Relaxed structures: P-3m1 HfS2(0001) on C2/m Lu2Si2O7(010)

8 cells of HfS2(0001) on 3 of Lu2Si2O7(010), with [11-20] along [101]; the film is strained by +4.7% and −3.3% in the plane and +0.0% along its normal. The learned potential PET-MAD placed the film on the substrate, for up to three pairs of terminations. DFT then relaxed up to 6 Å on each side of the interface, with the rest of the substrate held and the rest of the film rigid, and the same atoms of each slab alone.

The strained slab of P-3m1 HfS2(0001) alone (32 Hf and 64 S atoms), relaxed in r2SCAN+rVV10:
96
Lattice="3.2907 6.5516 0 -10.8074 6.5516 0 0 0 33.6" pbc="T T F"
S -4.909 3.189 6.573
S -1.385 3.19 6.574
S -10.311 6.465 6.573
S -6.788 6.467 6.573
S -3.264 6.466 6.574
S 0.263 6.465 6.576
S -8.669 9.741 6.573
S -5.143 9.74 6.572
Hf -1.29 1.041 8
Hf -6.692 4.312 7.996
Hf -3.169 4.319 7.997
Hf 0.357 4.313 8.002
Hf -8.569 7.59 8.002
Hf -5.048 7.591 8
Hf -1.521 7.592 7.998
Hf -6.927 10.871 7.994
S -3.073 2.164 9.421
S 0.452 2.165 9.423
S -8.477 5.438 9.421
S -4.955 5.441 9.421
S -1.431 5.44 9.422
S 2.099 5.44 9.422
S -6.831 8.717 9.42
S -3.306 8.715 9.422
S -4.818 3.319 12.425
S -1.294 3.319 12.425
S -10.222 6.595 12.425
S -6.697 6.595 12.425
S -3.173 6.595 12.425
S 0.352 6.595 12.425
S -8.576 9.871 12.425
S -5.052 9.871 12.425
Hf -1.199 1.166 13.85
Hf -6.603 4.442 13.85
Hf -3.078 4.442 13.85
Hf 0.447 4.442 13.85
Hf -8.482 7.718 13.85
Hf -4.957 7.718 13.85
Hf -1.433 7.718 13.85
Hf -6.836 10.993 13.85
S -2.983 2.287 15.277
S 0.542 2.287 15.277
S -8.387 5.562 15.277
S -4.862 5.562 15.277
S -1.338 5.562 15.277
S 2.187 5.562 15.277
S -6.741 8.838 15.277
S -3.217 8.838 15.277
S -4.818 3.319 18.309
S -1.294 3.319 18.309
S -10.222 6.595 18.309
S -6.697 6.595 18.309
S -3.173 6.595 18.309
S 0.352 6.595 18.309
S -8.576 9.871 18.309
S -5.052 9.871 18.309
Hf -1.199 1.166 19.735
Hf -6.603 4.442 19.735
Hf -3.078 4.442 19.735
Hf 0.447 4.442 19.735
Hf -8.482 7.718 19.735
Hf -4.957 7.718 19.735
Hf -1.433 7.718 19.735
Hf -6.836 10.993 19.735
S -2.983 2.287 21.161
S 0.542 2.287 21.161
S -8.387 5.562 21.161
S -4.862 5.562 21.161
S -1.338 5.562 21.161
S 2.187 5.562 21.161
S -6.741 8.838 21.161
S -3.217 8.838 21.161
S -4.757 3.406 24.18
S -1.232 3.406 24.18
S -10.161 6.682 24.18
S -6.636 6.682 24.18
S -3.112 6.682 24.18
S 0.413 6.682 24.18
S -8.515 9.957 24.18
S -4.991 9.957 24.18
Hf -1.138 1.249 25.605
Hf -6.541 4.525 25.605
Hf -3.017 4.525 25.605
Hf 0.508 4.525 25.605
Hf -8.421 7.801 25.605
Hf -4.896 7.801 25.605
Hf -1.371 7.801 25.605
Hf -6.775 11.076 25.605
S -2.918 2.38 27.028
S 0.607 2.38 27.028
S -8.321 5.656 27.028
S -4.797 5.656 27.028
S -1.272 5.656 27.028
S 2.252 5.656 27.028
S -6.676 8.932 27.028
S -3.151 8.932 27.028
